Relaxed point defects in CuBSe2 (I-42d)

Each is one defect in a periodic cell, named by the atoms that it adds and removes. Nearby atoms may have rearranged, and its site needn't be the most stable one. Unless it was free, the lattice is the bulk crystal's, which may come from another functional.

Be in place of one B atom (B11BeCu12Se24, charge +1), loosely relaxed in r2SCAN:
48
Lattice="-7.9308 2.6436 -4.8357 -2.6436 7.9308 4.8357 2.6436 7.9308 -4.8357" pbc="T T T"
Cu -5.284 7.923 -7.293
Se -3.893 9.456 -6.139
Se -6.688 11.705 -6.119
Se -6.603 6.373 -6.042
B -5.283 5.272 -4.848
Cu -2.687 7.948 -4.832
Cu 2.618 7.933 -4.829
Be -5.284 10.564 -4.818
B -0.022 10.574 -4.846
Cu -2.62 13.195 -4.777
B -5.269 15.836 -4.824
Se -1.134 9.281 -3.658
Se -6.341 3.946 -3.648
Se -4.222 6.604 -3.629
Se 1.053 6.633 -3.607
Se -6.4 9.167 -3.568
Se -6.332 14.51 -3.623
Se -4.194 11.97 -3.545
B -5.251 2.59 -2.471
Cu -7.945 5.3 -2.454
Cu -2.647 5.301 -2.427
B -5.326 7.878 -2.381
B -0.047 7.975 -2.432
Cu -7.94 10.56 -2.407
Cu -2.648 10.617 -2.395
B -5.253 13.243 -2.357
B 0.006 13.208 -2.382
Cu -2.646 15.852 -2.416
Se -1.327 1.566 -1.21
Se -3.966 3.727 -1.23
Se -6.603 6.783 -1.175
Se -1.327 6.853 -1.218
Se -9.243 8.99 -1.17
Se -3.944 8.978 -1.219
Se -6.597 12.138 -1.21
Se -1.321 12.154 -1.174
Se -3.953 14.333 -1.151
Cu -0.037 5.281 0.02
B -2.626 7.923 0.016
Cu -5.236 10.581 -0.032
Cu -0.009 10.587 0.011
B -2.646 13.241 0.018
Se -1.589 3.972 1.201
Se -3.695 6.607 1.227
Se -6.799 9.241 1.16
Se -1.567 9.255 1.233
Se -3.706 11.896 1.209
B -2.643 10.574 2.425

Be in place of one B atom (B23BeCu24Se48, charge -1), relaxed in r2SCAN:
96
Lattice="-7.9308 -7.9308 -4.8357 -7.9308 7.9308 4.8357 -5.2872 5.2872 -9.6713" pbc="T T T"
Se -11.637 -1.344 -13.3
Cu -13.235 -0.016 -12.113
Se -11.823 -3.756 -10.951
Se -11.908 1.547 -10.892
Se -17.19 1.564 -10.9
Cu -15.874 0.015 -9.685
Cu -10.565 0.009 -9.667
B -13.228 2.625 -9.675
B -7.93 2.653 -9.67
Cu -10.597 5.248 -9.669
Se -14.294 1.318 -8.458
Se -9 1.326 -8.467
Se -17.388 3.95 -8.513
Se -6.876 3.983 -8.465
Se -9.062 6.615 -8.498
Se -9.027 -3.963 -8.45
Se -12.113 -1.249 -8.397
Se -12.156 3.939 -8.448
Se -14.3 6.597 -8.449
Cu -15.873 2.629 -7.254
Cu -5.281 2.656 -7.283
B -18.47 5.23 -7.283
B -7.968 5.341 -7.279
Cu -10.595 7.933 -7.252
Cu -10.594 -2.647 -7.23
B -13.166 0.037 -7.229
B -7.931 0.014 -7.241
Cu -10.554 2.64 -7.243
B -13.225 5.27 -7.243
Cu -15.863 7.926 -7.241
Se -6.602 1.093 -6.051
Se -6.689 6.394 -6.108
Se -9.27 -6.364 -6.041
Se -14.523 -1.054 -6.044
Se -9.255 -1.058 -6.032
Se -11.895 1.127 -5.998
Se -14.555 4.201 -6.033
Se -9.252 4.221 -6.046
Se -17.187 6.352 -6.05
Se -11.901 6.351 -6.04
Se -14.541 9.498 -6.041
B -10.567 10.563 -4.851
Cu -7.936 -2.639 -4.842
B -10.582 0.016 -4.825
B -5.286 0.005 -4.84
Cu -7.952 2.63 -4.822
Cu -13.228 2.677 -4.79
B -15.878 5.285 -4.832
B -10.565 5.283 -4.831
Be -5.29 5.285 -4.838
Cu -13.233 7.917 -4.829
Se -9.518 -3.965 -3.647
Se -11.66 -1.32 -3.633
Se -6.363 -1.327 -3.636
Se -14.799 1.324 -3.615
Se -9.508 1.319 -3.606
Se -4.225 1.32 -3.626
Se -6.402 3.889 -3.565
Se -11.64 3.977 -3.606
Se -14.801 6.604 -3.614
Se -9.479 6.603 -3.624
Se -11.642 9.238 -3.645
B -5.299 -2.655 -2.418
B -10.583 -2.649 -2.435
Cu -13.23 -0.01 -2.415
Cu -7.932 -0.011 -2.422
Cu -2.654 0.004 -2.427
B -15.881 2.645 -2.412
B -10.576 2.647 -2.402
B -5.349 2.606 -2.398
Cu -13.228 5.289 -2.411
Cu -7.919 5.289 -2.395
B -10.566 7.923 -2.429
Se -9.252 -1.587 -1.228
Se -3.973 -1.576 -1.219
Se -6.635 1.525 -1.175
Se -11.906 1.564 -1.213
Se -14.549 3.715 -1.209
Se -9.263 3.716 -1.187
Se -3.999 3.7 -1.218
Se -11.896 6.859 -1.213
Se -9.251 8.99 -1.208
Cu -10.552 0.01 -0.035
Cu -0.004 -0.001 -0.001
B -13.231 2.629 0.002
B -7.944 2.627 0.007
B -2.676 2.646 -0.009
Cu -10.594 5.283 0.01
Cu -5.292 5.285 -0.008
B -7.924 7.923 -0.002
Cu -10.564 10.56 -0.011
Se -12.154 3.951 1.213
Se -6.867 3.962 1.204
Se -9.013 6.606 1.205
B -7.938 5.284 2.414
Se -6.617 6.354 3.625

Be in place of one B atom (B23BeCu24Se48, atomic moments summing to 0.8 μB), relaxed in r2SCAN:
96
Lattice="-7.9308 -7.9308 -4.8357 -7.9308 7.9308 4.8357 -5.2872 5.2872 -9.6713" pbc="T T T"
Se -11.641 -1.343 -13.298
Cu -13.235 -0.01 -12.115
Se -11.823 -3.758 -10.955
Se -17.191 1.564 -10.899
Se -11.909 1.551 -10.892
Cu -10.571 0.013 -9.665
B -13.232 2.624 -9.671
B -7.931 2.65 -9.671
Cu -10.599 5.25 -9.666
Se -14.298 1.318 -8.454
Se -9.005 1.328 -8.466
Se -17.387 3.951 -8.513
Se -6.874 3.981 -8.465
Se -9.063 6.615 -8.497
Se -9.027 -3.964 -8.449
Se -12.113 -1.247 -8.391
Se -12.157 3.941 -8.447
Se -14.303 6.599 -8.445
Cu -15.875 2.629 -7.252
Cu -5.28 2.651 -7.282
B -18.47 5.233 -7.285
B -7.971 5.336 -7.281
Cu -10.594 7.933 -7.252
Cu -10.587 -2.644 -7.23
B -13.174 0.038 -7.223
B -7.936 0.013 -7.245
Cu -10.556 2.64 -7.241
B -13.228 5.273 -7.24
Cu -15.867 7.927 -7.238
Se -6.689 6.396 -6.113
Se -9.27 -6.367 -6.043
Se -14.529 -1.057 -6.04
Se -9.258 -1.058 -6.033
Se -11.895 1.127 -5.997
Se -6.607 1.094 -6.048
Se -14.557 4.2 -6.034
Se -9.257 4.221 -6.047
Se -17.19 6.354 -6.047
Se -11.9 6.353 -6.037
Se -14.542 9.498 -6.042
Cu -7.943 7.944 -4.851
Cu -7.941 -2.636 -4.84
B -10.587 0.014 -4.823
B -5.289 0.003 -4.84
Cu -7.956 2.63 -4.821
Cu -13.227 2.678 -4.792
B -15.88 5.286 -4.831
B -10.571 5.282 -4.826
Be -5.291 5.282 -4.838
Cu -13.233 7.917 -4.831
B -10.57 10.564 -4.848
Se -9.521 -3.962 -3.648
Se -11.666 -1.322 -3.634
Se -6.366 -1.326 -3.637
Se -14.794 1.324 -3.613
Se -9.51 1.318 -3.603
Se -4.227 1.319 -3.627
Se -6.407 3.886 -3.567
Se -11.647 3.978 -3.602
Se -14.801 6.605 -3.614
Se -9.481 6.604 -3.621
Se -11.644 9.235 -3.644
B -5.299 -2.652 -2.418
B -10.586 -2.645 -2.433
Cu -13.229 -0.011 -2.412
Cu -7.931 -0.012 -2.42
Cu -2.66 0.001 -2.425
B -15.88 2.643 -2.411
B -10.582 2.648 -2.399
B -5.35 2.605 -2.397
Cu -13.231 5.29 -2.407
Cu -7.92 5.286 -2.392
B -10.567 7.927 -2.424
Se -9.252 -1.587 -1.225
Se -3.974 -1.574 -1.215
Se -6.636 1.524 -1.173
Se -11.909 1.563 -1.208
Se -14.552 3.717 -1.203
Se -9.264 3.715 -1.187
Se -3.998 3.701 -1.219
Se -11.896 6.86 -1.211
Se -9.254 8.996 -1.198
Cu -10.55 0.011 -0.034
Cu -0.005 0.001 -0.001
B -13.231 2.634 0.005
B -7.946 2.628 0.011
B -2.675 2.641 -0.011
Cu -10.591 5.284 0.01
Cu -5.294 5.284 -0.009
B -7.928 7.926 0.005
Cu -10.567 10.566 -0.007
Se -12.151 3.955 1.215
Se -6.867 3.963 1.206
Se -9.015 6.607 1.209
B -7.939 5.286 2.417
Se -6.617 6.356 3.63

Hg in place of one B atom (B11Cu12HgSe24, charge -1), loosely relaxed in r2SCAN:
48
Lattice="-7.9308 2.6436 -4.8357 -2.6436 7.9308 4.8357 2.6436 7.9308 -4.8357" pbc="T T T"
Cu -5.371 7.805 -7.447
Se -3.788 9.284 -6.456
Se -6.885 11.893 -6.306
Se -6.604 6.377 -6.046
B -5.265 5.29 -4.865
Hg -5.269 10.573 -4.871
B -0.075 10.589 -4.869
B -5.244 15.782 -4.856
Cu -2.769 7.966 -4.842
Cu 2.62 7.954 -4.821
Cu -2.524 13.173 -4.754
Se -6.303 3.938 -3.684
Se -1.249 9.306 -3.707
Se -6.284 14.451 -3.662
Se -4.238 6.611 -3.623
Se 1.012 6.694 -3.607
Se -6.579 9.004 -3.338
Se -3.968 12.058 -3.306
B -5.168 2.554 -2.584
Cu -7.915 5.298 -2.565
B -0.158 8.038 -2.51
Cu -2.643 5.318 -2.419
B 0.002 13.214 -2.385
Cu -2.652 15.874 -2.409
B -5.366 7.78 -2.323
Cu -7.991 10.608 -2.289
B -5.18 13.307 -2.336
Cu -2.562 10.548 -2.196
Se -3.975 3.713 -1.274
Se -1.347 1.588 -1.199
Se -1.313 6.863 -1.199
Se -3.953 8.912 -1.194
Se -6.568 12.187 -1.22
Se -6.601 6.657 -1.131
Se -9.261 8.965 -1.127
Se -1.291 12.204 -1.101
Se -3.965 14.412 -1.1
Cu -5.169 10.621 -0.097
Cu -0.034 5.228 -0.009
B -2.634 7.902 0.022
B -2.647 13.298 0.012
Cu -0.081 10.581 0.078
Se -6.714 9.233 1.043
Se -1.644 3.988 1.164
Se -3.705 11.926 1.209
Se -3.692 6.627 1.274
Se -1.584 9.243 1.262
B -2.657 10.589 2.425

Hg in place of one B atom (B11Cu12HgSe24, charge +1), loosely relaxed in r2SCAN:
48
Lattice="-7.9308 2.6436 -4.8357 -2.6436 7.9308 4.8357 2.6436 7.9308 -4.8357" pbc="T T T"
Cu -5.347 7.781 -7.482
Se -3.799 9.283 -6.476
Se -6.869 11.86 -6.3
Se -6.597 6.386 -6.055
B -5.269 5.302 -4.858
Cu -2.77 7.996 -4.874
B -0.072 10.583 -4.88
Hg -5.232 10.558 -4.809
B -5.235 15.781 -4.844
Se -6.308 3.944 -3.695
Se -1.237 9.307 -3.696
Se -4.231 6.625 -3.626
Se 1.027 6.688 -3.614
Se -6.272 14.431 -3.647
Se -6.602 9.015 -3.33
Se -3.957 12.111 -3.304
B -5.174 2.568 -2.601
Cu -7.949 5.292 -2.562
B -0.153 8.002 -2.496
Cu -2.662 5.317 -2.407
B 0.01 13.203 -2.389
B -5.364 7.792 -2.317
Cu -8.013 10.599 -2.278
B -5.205 13.317 -2.268
Cu -2.592 10.55 -2.221
Se -3.989 3.706 -1.273
Se -1.346 1.584 -1.212
Se -1.312 6.852 -1.201
Se -3.964 8.914 -1.19
Se -6.57 12.184 -1.199
Se -6.611 6.655 -1.146
Se -9.266 8.941 -1.122
Se -1.312 12.195 -1.123
Se -3.948 14.426 -1.084
Cu -5.169 10.614 -0.096
Cu -0.023 0.024 -0.012
Cu -0.032 5.227 -0.006
B -2.615 7.909 0.025
Cu -0.053 10.606 0.037
Cu -5.164 5.264 0.061
B -2.659 13.291 0.053
Se -6.715 9.228 1.045
Se -1.637 3.976 1.157
Se -3.719 11.925 1.221
Se -3.679 6.629 1.263
Se -1.574 9.256 1.258
Cu -5.293 7.938 2.412
B -2.66 10.596 2.429

Hg in place of one B atom (B11Cu12HgSe24, atomic moments summing to 0.8 μB), loosely relaxed in r2SCAN:
48
Lattice="-7.9308 2.6436 -4.8357 -2.6436 7.9308 4.8357 2.6436 7.9308 -4.8357" pbc="T T T"
Cu -5.349 7.79 -7.474
Se -3.796 9.284 -6.459
Se -6.877 11.877 -6.288
Se -6.599 6.38 -6.054
B -5.267 5.297 -4.862
Cu -2.771 7.984 -4.855
B -0.07 10.585 -4.871
Cu 2.619 7.957 -4.832
Hg -5.233 10.577 -4.836
Se -6.304 3.94 -3.688
Se -1.238 9.302 -3.698
Se -6.268 14.445 -3.657
Se -4.234 6.615 -3.623
Se 1.02 6.694 -3.609
Se -6.578 9.018 -3.346
Se -3.948 12.097 -3.296
B -5.17 2.557 -2.594
Cu -7.936 5.293 -2.563
B -0.15 8.018 -2.492
Cu -2.655 5.315 -2.407
B 0.015 13.215 -2.394
Cu -2.65 15.869 -2.413
B -5.361 7.792 -2.331
Cu -7.989 10.605 -2.296
B -5.192 13.315 -2.293
Cu -2.563 10.556 -2.202
Se -3.982 3.703 -1.269
Se -1.348 1.586 -1.204
Se -1.313 6.858 -1.198
Se -3.957 8.92 -1.196
Se -6.568 12.186 -1.208
Se -6.604 6.664 -1.148
Se -9.259 8.959 -1.127
Se -1.295 12.212 -1.112
Se -3.957 14.422 -1.084
Cu -5.169 10.621 -0.094
Cu -0.029 5.233 -0.01
B -7.876 7.859 -0.019
B -2.622 7.911 0.021
B -2.654 13.297 0.039
Cu -5.162 5.264 0.063
Cu -0.071 10.613 0.064
Se -6.711 9.233 1.045
Se -1.636 3.985 1.158
Se -3.715 11.928 1.219
Se -3.684 6.633 1.264
Se -1.576 9.252 1.262
B -2.661 10.592 2.427

Hg in place of one B atom (B11Cu12HgSe24, charge +2, atomic moments summing to 0.8 μB), loosely relaxed in r2SCAN:
48
Lattice="-7.9308 2.6436 -4.8357 -2.6436 7.9308 4.8357 2.6436 7.9308 -4.8357" pbc="T T T"
Cu -5.356 7.791 -7.478
Se -3.804 9.279 -6.471
Se -6.862 11.869 -6.307
Se -6.604 6.383 -6.066
B -5.285 5.303 -4.863
Cu -2.773 7.991 -4.874
B -0.075 10.575 -4.888
B -5.247 15.792 -4.851
Hg -5.234 10.57 -4.802
Se -6.321 3.943 -3.703
Se -1.235 9.301 -3.7
Se -4.241 6.622 -3.631
Se 1.027 6.69 -3.624
Se -6.286 14.447 -3.65
Se -6.6 9.007 -3.347
Se -3.965 12.134 -3.32
B -5.189 2.582 -2.6
Cu -7.954 5.301 -2.571
B -0.148 7.999 -2.494
Cu -2.667 5.32 -2.411
B 0.003 13.196 -2.403
B -5.361 7.795 -2.314
Cu -8.003 10.593 -2.299
Cu -2.62 10.551 -2.254
B -5.212 13.332 -2.268
Se -3.995 3.708 -1.276
Se -1.349 1.581 -1.225
Se -6.624 6.663 -1.154
Se -1.321 6.855 -1.206
Se -3.976 8.927 -1.186
Se -6.574 12.187 -1.205
Se -9.273 8.948 -1.146
Se -1.319 12.187 -1.14
Se -3.948 14.439 -1.09
Cu -5.181 10.621 -0.085
Cu -0.032 5.229 -0.016
Cu -5.175 5.278 0.039
B -2.618 7.914 0.026
Cu -0.054 10.61 0.031
B -2.664 13.293 0.047
Se -6.728 9.224 1.048
Se -1.637 3.975 1.141
Se -3.683 6.624 1.246
Se -1.575 9.258 1.249
Se -3.718 11.934 1.218
Cu -5.287 7.935 2.396
B -2.668 10.596 2.42
Cu -2.672 7.95 4.808

Ge in place of one Se atom (B12Cu12GeSe23, charge -2), loosely relaxed in r2SCAN:
48
Lattice="-7.9308 2.6436 -4.8357 -2.6436 7.9308 4.8357 2.6436 7.9308 -4.8357" pbc="T T T"
Cu -5.254 10.605 -9.599
Cu -5.282 7.94 -7.279
Se -6.612 6.401 -6.064
Se -3.95 9.465 -6.039
Se -6.61 11.639 -6.024
B -5.278 10.549 -4.867
B -5.356 5.268 -4.817
Cu -7.933 7.926 -4.808
Cu -2.62 7.937 -4.798
Cu -7.913 13.226 -4.816
Se 1.069 6.616 -3.653
Se -4.188 11.897 -3.663
Ge -6.398 3.971 -3.631
Se -4.211 6.622 -3.633
Se -6.354 9.258 -3.612
Se -1.047 9.25 -3.613
Se -6.332 14.55 -3.643
B -5.342 2.673 -2.474
Cu -7.9 5.237 -2.472
Cu -2.682 5.266 -2.4
B -5.285 7.906 -2.426
B 0.008 7.913 -2.415
Cu -7.933 10.59 -2.398
Cu -2.645 10.566 -2.428
B -5.263 13.206 -2.45
Se -1.317 1.553 -1.22
Se -3.953 3.66 -1.199
Se -6.63 6.847 -1.227
Se -1.334 6.843 -1.207
Se -9.278 9.032 -1.192
Se -3.976 9.018 -1.195
Se -1.326 12.138 -1.205
Se -6.609 12.195 -1.234
Se -3.95 14.295 -1.215
B -2.615 2.65 -0.015
Cu -5.254 5.278 -0.049
B -2.652 7.938 -0.011
B -7.911 7.965 -0.019
Cu -5.343 10.592 -0.004
B -2.664 13.217 0.002
Se -3.714 6.604 1.204
Se -6.861 9.24 1.221
Se -1.586 9.262 1.217
Se -3.741 11.89 1.204
Se -1.555 3.958 1.252
B -2.629 5.275 2.399
Cu -5.287 7.929 2.405
B -2.66 10.59 2.43

Ge in place of one Se atom (B12Cu12GeSe23), loosely relaxed in r2SCAN:
48
Lattice="-7.9308 2.6436 -4.8357 -2.6436 7.9308 4.8357 2.6436 7.9308 -4.8357" pbc="T T T"
Cu -5.309 10.702 -9.55
Cu -5.321 13.094 -7.364
Cu -5.272 7.963 -7.282
B -2.628 10.582 -7.207
Se -6.591 6.393 -6.075
Se -3.939 9.465 -6.018
Se -6.621 11.621 -6.013
B -5.275 5.267 -4.897
B -5.3 15.854 -4.85
Cu -7.924 7.916 -4.816
Cu -2.611 7.928 -4.801
B -5.274 10.546 -4.846
B 0.002 10.588 -4.816
Se -4.199 11.896 -3.651
Ge -6.276 3.96 -3.636
Se -4.206 6.595 -3.638
Se 1.051 6.613 -3.634
Se -6.355 9.242 -3.621
Se -1.063 9.253 -3.596
Se -6.356 14.541 -3.646
B -5.281 7.895 -2.458
B -5.276 13.213 -2.459
Cu -2.662 5.275 -2.407
B -0.015 7.907 -2.404
Cu -7.933 10.586 -2.424
Cu -2.655 10.569 -2.417
B -0.027 13.253 -2.403
Se -6.635 6.794 -1.291
Se -1.336 1.591 -1.22
Se -3.944 3.697 -1.176
Se -1.333 6.831 -1.201
Se -3.978 8.988 -1.208
Se -9.27 9.069 -1.153
Se -6.583 12.162 -1.248
Se -1.336 12.151 -1.209
Se -3.965 14.308 -1.219
Cu -5.274 5.303 -0.01
B -2.649 7.93 -0.015
Cu -5.287 10.574 -0.025
Cu -0.002 10.582 0.003
B -2.663 13.223 -0.012
Se -1.583 3.995 1.24
Se -3.73 6.629 1.209
Se -6.857 9.253 1.176
Se -1.583 9.261 1.207
Se -3.736 11.899 1.196
Cu -5.299 7.949 2.421
B -2.642 10.603 2.407

Ge in place of one Se atom (B12Cu12GeSe23, charge +2), loosely relaxed in r2SCAN:
48
Lattice="-7.9308 2.6436 -4.8357 -2.6436 7.9308 4.8357 2.6436 7.9308 -4.8357" pbc="T T T"
Cu -5.26 7.994 -7.299
Cu -5.399 13.202 -7.216
B -2.688 10.53 -7.143
Se -6.594 6.424 -6.113
Se -3.957 9.435 -5.961
Se -6.574 11.586 -6.039
B -5.344 5.32 -4.896
Cu -7.911 7.942 -4.863
Cu -7.867 13.203 -4.871
Cu -2.625 7.872 -4.786
Cu 2.574 7.958 -4.829
B -5.276 10.538 -4.782
B 0.011 10.583 -4.802
Cu -2.613 13.197 -4.819
B -5.297 15.861 -4.819
Ge -6.373 3.949 -3.642
Se -4.247 6.564 -3.615
Se 1.054 6.601 -3.638
Se -6.374 9.24 -3.6
Se -1.06 9.254 -3.614
Se -4.209 11.898 -3.616
Se -6.353 14.54 -3.633
Cu -2.649 5.274 -2.424
B -5.287 7.918 -2.437
B -0.019 7.912 -2.425
Cu -7.931 10.61 -2.424
Cu -2.642 10.573 -2.421
B -5.296 13.22 -2.421
Se -1.292 1.605 -1.217
Se -3.949 3.692 -1.202
Se -6.602 6.807 -1.237
Se -1.329 6.849 -1.224
Se -3.973 9.012 -1.21
Se -9.228 9.062 -1.172
Se -1.297 12.137 -1.22
Se -6.619 12.158 -1.209
Se -3.957 14.292 -1.21
B -2.644 7.945 -0.025
Cu -5.303 10.566 -0.015
B -2.644 13.19 -0.023
Se -1.561 4.017 1.188
Se -3.707 6.633 1.204
Se -6.873 9.282 1.221
Se -1.549 9.265 1.174
Se -3.729 11.891 1.183
B -2.65 5.338 2.44
Cu -5.283 7.955 2.445
B -2.609 10.609 2.374

Ge in place of one Se atom (B12Cu12GeSe23, charge -1, atomic moments summing to 0.6 μB), loosely relaxed in r2SCAN:
48
Lattice="-7.9308 2.6436 -4.8357 -2.6436 7.9308 4.8357 2.6436 7.9308 -4.8357" pbc="T T T"
Cu -5.291 10.652 -9.579
Cu -5.28 7.957 -7.278
Cu -5.312 13.131 -7.348
Se -6.593 6.397 -6.071
Se -3.941 9.467 -6.027
Se -6.623 11.633 -6.017
B -5.298 5.278 -4.854
B -5.279 10.549 -4.859
Cu -7.921 7.925 -4.818
Cu -2.615 7.933 -4.802
Cu -7.926 13.23 -4.821
Se -4.192 11.888 -3.652
Ge -6.332 3.969 -3.633
Se -4.2 6.613 -3.628
Se 1.054 6.614 -3.642
Se -6.351 9.249 -3.614
Se -1.056 9.25 -3.612
Se -6.352 14.547 -3.634
B -5.271 13.205 -2.454
B -5.294 2.654 -2.428
Cu -2.662 5.27 -2.401
B -5.283 7.901 -2.436
B -0.007 7.912 -2.41
Cu -7.935 10.586 -2.413
Cu -2.642 10.566 -2.421
Cu -2.654 15.862 -2.419
Se -6.634 6.817 -1.259
Se -1.332 1.574 -1.222
Se -3.95 3.683 -1.193
Se -1.333 6.84 -1.202
Se -9.269 9.043 -1.167
Se -3.973 9.005 -1.202
Se -1.328 12.149 -1.205
Se -6.599 12.176 -1.239
Se -3.961 14.297 -1.214
B -2.631 2.657 0.001
Cu -5.267 5.283 -0.025
B -7.923 7.934 -0.015
B -2.652 7.935 -0.009
Cu -5.319 10.575 -0.017
B -2.667 13.217 -0.004
Se -1.569 3.988 1.234
Se -3.726 6.616 1.208
Se -6.854 9.234 1.201
Se -1.585 9.263 1.215
Se -3.739 11.887 1.198
B -2.648 5.303 2.417
B -2.65 10.597 2.423

Ge in place of one Se atom (B12Cu12GeSe23, charge +1, atomic moments summing to 0.8 μB), relaxed in r2SCAN:
48
Lattice="-7.9308 2.6436 -4.8357 -2.6436 7.9308 4.8357 2.6436 7.9308 -4.8357" pbc="T T T"
Cu -5.259 7.99 -7.3
Cu -5.357 13.164 -7.28
B -2.669 10.56 -7.176
Se -6.585 6.417 -6.11
Se -3.943 9.447 -5.987
Se -6.589 11.606 -6.04
B -5.312 5.301 -4.905
Cu -7.911 7.932 -4.857
Cu -7.893 13.212 -4.859
Cu -2.602 7.901 -4.802
Cu 2.6 7.999 -4.8
B -5.272 10.541 -4.82
B -5.294 15.859 -4.842
Ge -6.325 3.952 -3.654
Se -4.222 6.584 -3.637
Se 1.055 6.608 -3.646
Se -6.362 9.239 -3.619
Se -1.055 9.257 -3.613
Se -4.2 11.895 -3.64
Se -6.354 14.546 -3.647
B -5.277 7.909 -2.455
B -5.284 13.218 -2.45
Cu -2.649 5.281 -2.425
B -0.013 7.912 -2.426
Cu -7.926 10.602 -2.434
Cu -2.642 10.571 -2.426
Se -6.603 6.803 -1.261
Se -1.311 1.601 -1.23
Se -3.942 3.697 -1.201
Se -1.326 6.844 -1.222
Se -3.973 9.005 -1.218
Se -9.242 9.064 -1.176
Se -1.309 12.143 -1.22
Se -6.6 12.165 -1.236
Se -3.955 14.3 -1.228
B -2.634 2.658 0.018
Cu -5.253 5.279 0.005
B -2.642 7.941 -0.032
Cu -5.293 10.576 -0.031
B -2.649 13.207 -0.027
Se -1.567 4.011 1.201
Se -3.714 6.638 1.202
Se -6.871 9.281 1.189
Se -1.561 9.265 1.181
Se -3.727 11.898 1.181
B -2.658 5.33 2.426
Cu -5.295 7.965 2.418
B -2.618 10.61 2.381

Sn in place of one Se atom (B12Cu12Se23Sn, charge -2), loosely relaxed in r2SCAN:
48
Lattice="-7.9308 2.6436 -4.8357 -2.6436 7.9308 4.8357 2.6436 7.9308 -4.8357" pbc="T T T"
Cu -5.25 7.983 -7.314
B -2.63 10.534 -7.223
Cu -5.363 13.238 -7.184
Se -6.599 6.449 -6.115
Se -3.932 9.432 -6
Se -6.624 11.602 -5.986
B -5.31 5.351 -4.898
Cu -7.927 7.923 -4.809
Cu -2.6 7.929 -4.767
B -5.267 10.533 -4.847
Cu -7.896 13.239 -4.815
Se 1.041 6.599 -3.66
Se -4.174 11.893 -3.664
Sn -6.471 3.964 -3.634
Se -4.199 6.632 -3.626
Se -1.031 9.247 -3.601
Se -6.359 9.258 -3.598
Se -6.316 14.563 -3.645
B -5.24 13.219 -2.463
Cu -2.69 5.256 -2.401
B -5.287 7.909 -2.426
B 0.005 7.898 -2.409
Cu -7.93 10.612 -2.397
Cu -2.64 10.558 -2.422
Se -1.323 1.564 -1.25
Se -6.605 12.232 -1.257
Se -3.938 3.642 -1.177
Se -1.342 6.836 -1.203
Se -6.631 6.863 -1.212
Se -9.266 9.026 -1.217
Se -3.982 9.02 -1.19
Se -1.324 12.132 -1.202
Se -3.947 14.305 -1.214
Cu -5.25 5.275 -0.06
B -2.594 2.639 -0.003
B -2.653 7.943 -0.009
B -7.903 7.983 -0.006
Cu -5.372 10.604 -0.02
B -2.68 13.204 -0.002
Cu -0.076 15.786 -0.045
Se -3.711 6.599 1.195
Se -6.833 9.227 1.241
Se -1.584 9.273 1.209
Se -3.757 11.882 1.189
Se -1.559 3.967 1.252
B -2.635 5.27 2.387
Cu -5.267 7.905 2.405
B -2.661 10.602 2.412

Sn in place of one Se atom (B12Cu12Se23Sn), loosely relaxed in r2SCAN:
48
Lattice="-7.9308 2.6436 -4.8357 -2.6436 7.9308 4.8357 2.6436 7.9308 -4.8357" pbc="T T T"
Cu -5.258 7.994 -7.308
B -2.617 10.527 -7.11
Cu -5.459 13.231 -7.129
Se -6.589 6.442 -6.112
Se -3.929 9.412 -5.963
Se -6.627 11.575 -5.973
B -5.26 5.345 -4.949
Cu -7.91 7.933 -4.823
Cu -2.568 7.91 -4.755
B -5.258 10.523 -4.817
Cu -7.914 13.227 -4.831
B -5.286 15.859 -4.832
Sn -6.414 3.955 -3.632
Se -4.192 6.602 -3.626
Se 1.031 6.596 -3.64
Se -6.354 9.241 -3.595
Se -1.032 9.257 -3.581
Se -4.189 11.892 -3.643
Se -6.347 14.55 -3.642
B -5.261 13.221 -2.461
Cu -2.665 5.251 -2.402
B -5.27 7.9 -2.449
B -0.015 7.893 -2.401
Cu -7.933 10.609 -2.424
Cu -2.644 10.564 -2.417
Se -6.586 12.196 -1.26
Se -1.332 1.602 -1.244
Se -6.601 6.81 -1.24
Se -1.344 6.828 -1.204
Se -9.244 9.042 -1.192
Se -3.979 9.004 -1.202
Se -1.321 12.143 -1.212
Se -3.953 14.315 -1.223
Se -3.928 3.665 -1.147
Cu -0.134 15.83 -0.065
B -2.607 2.649 0.035
Cu -5.244 5.28 0.007
B -2.65 7.94 -0.016
Cu -5.316 10.585 -0.033
B -2.666 13.211 -0.022
Se -1.564 4.01 1.237
Se -3.72 6.635 1.212
Se -6.867 9.262 1.193
Se -1.582 9.274 1.203
Se -3.743 11.893 1.177
B -2.661 5.31 2.412
Cu -5.292 7.954 2.411
B -2.637 10.62 2.394

Sn in place of one Se atom (B12Cu12Se23Sn, charge +2), loosely relaxed in r2SCAN:
48
Lattice="-7.9308 2.6436 -4.8357 -2.6436 7.9308 4.8357 2.6436 7.9308 -4.8357" pbc="T T T"
Cu -5.262 8.013 -7.32
B -2.677 10.417 -7.042
Cu -5.53 13.324 -7.019
Se -6.617 6.479 -6.146
Se -6.573 11.542 -6.029
Se -3.962 9.346 -5.888
B -5.346 5.413 -4.974
Cu -7.849 13.192 -4.891
B -5.274 10.5 -4.759
B 0.013 10.582 -4.784
Cu -2.61 13.188 -4.808
B -5.296 15.858 -4.788
Cu -2.567 7.827 -4.731
Sn -6.478 3.918 -3.63
Se -4.265 6.567 -3.615
Se 1.02 6.577 -3.637
Se -6.404 9.236 -3.577
Se -1.048 9.255 -3.589
Se -4.215 11.881 -3.616
Se -6.364 14.538 -3.621
Cu -2.68 5.246 -2.424
B -5.299 7.92 -2.433
B -0.033 7.894 -2.424
Cu -7.95 10.634 -2.402
Cu -2.649 10.563 -2.414
B -5.294 13.213 -2.428
Se -1.297 1.639 -1.223
Se -3.967 3.657 -1.171
Se -6.59 6.83 -1.183
Se -1.36 6.842 -1.234
Se -9.222 9.039 -1.18
Se -3.995 9.014 -1.203
Se -1.299 12.124 -1.219
Se -6.633 12.182 -1.203
Se -3.949 14.281 -1.222
Cu -0.235 15.76 -0.176
Cu -0.001 5.317 -0.029
B -2.655 7.949 -0.031
Cu -5.335 10.565 0.007
B -2.657 13.168 -0.034
Se -1.557 4.017 1.193
Se -3.701 6.624 1.2
Se -1.556 9.273 1.167
Se -3.746 11.886 1.176
Se -6.865 9.253 1.267
B -2.653 5.323 2.431
B -2.609 10.625 2.352
Cu -5.228 7.937 2.472
